Relaxed crystal structures

PbY2I2 (P-3m1), relaxed in r2SCAN+rVV10:
{"group": "P-3m1", "cell": {"a": 4.39, "c": 10.664}, "sites": [["Pb", "1a", 0, 0, 0], ["Y", "2d", "1/3", "2/3", 0.1589], ["I", "2d", "2/3", "1/3", 0.3387]]}

PbAlI5 (I-4), relaxed in r2SCAN+rVV10:
{"group": "I-4", "cell": {"a": 9.656, "c": 6.215}, "sites": [["Pb", "2a", 0, 0, 0], ["Al", "2c", 0, 0.5, 0.25], ["I", "2b", 0, 0, 0.5], ["I", "8g", 0.1141, 0.3195, 0.0058]]}

PbGaI5 (I-4), relaxed in r2SCAN+rVV10:
{"group": "I-4", "cell": {"a": 9.645, "c": 6.21}, "sites": [["Pb", "2a", 0, 0, 0], ["Ga", "2c", 0, 0.5, 0.25], ["I", "2b", 0, 0, 0.5], ["I", "8g", 0.1159, 0.319, 0.0042]]}

PbInI5 (I-4), relaxed in r2SCAN+rVV10:
{"group": "I-4", "cell": {"a": 9.809, "c": 6.236}, "sites": [["Pb", "2a", 0, 0, 0], ["In", "2c", 0, 0.5, 0.25], ["I", "2b", 0, 0, 0.5], ["I", "8g", 0.1208, 0.3102, -0.0128]]}

PbBI5 (I-4), relaxed in r2SCAN+rVV10:
{"group": "I-4", "cell": {"a": 9.345, "c": 6.168}, "sites": [["Pb", "2a", 0, 0, 0], ["B", "2c", 0, 0.5, 0.25], ["I", "2b", 0, 0, 0.5], ["I", "8g", 0.1053, 0.3354, 0.0338]]}

PbGaI5 (P4/n), relaxed in r2SCAN+rVV10:
{"group": "P4/n", "origin": 2, "cell": {"a": 9.655, "c": 6.3}, "sites": [["Pb", "2c", 0.25, 0.25, 0.8544], ["Ga", "2a", 0.25, 0.75, 0], ["I", "2c", 0.25, 0.25, 0.3332], ["I", "8g", 0.3552, 0.5654, 0.7544]]}

PbGaI5 (P4/n), relaxed in r2SCAN:
{"group": "P4/n", "origin": 2, "cell": {"a": 9.87, "c": 6.44}, "sites": [["Pb", "2c", 0.25, 0.25, 0.8676], ["Ga", "2a", 0.25, 0.75, 0], ["I", "2c", 0.25, 0.25, 0.3286], ["I", "8g", 0.3448, 0.5635, 0.7615]]}

PbInI5 (P4/n), relaxed in r2SCAN+rVV10:
{"group": "P4/n", "origin": 2, "cell": {"a": 9.816, "c": 6.294}, "sites": [["Pb", "2c", 0.25, 0.25, 0.8227], ["In", "2a", 0.25, 0.75, 0], ["I", "2c", 0.25, 0.25, 0.3027], ["I", "8g", 0.3645, 0.5573, 0.7393]]}
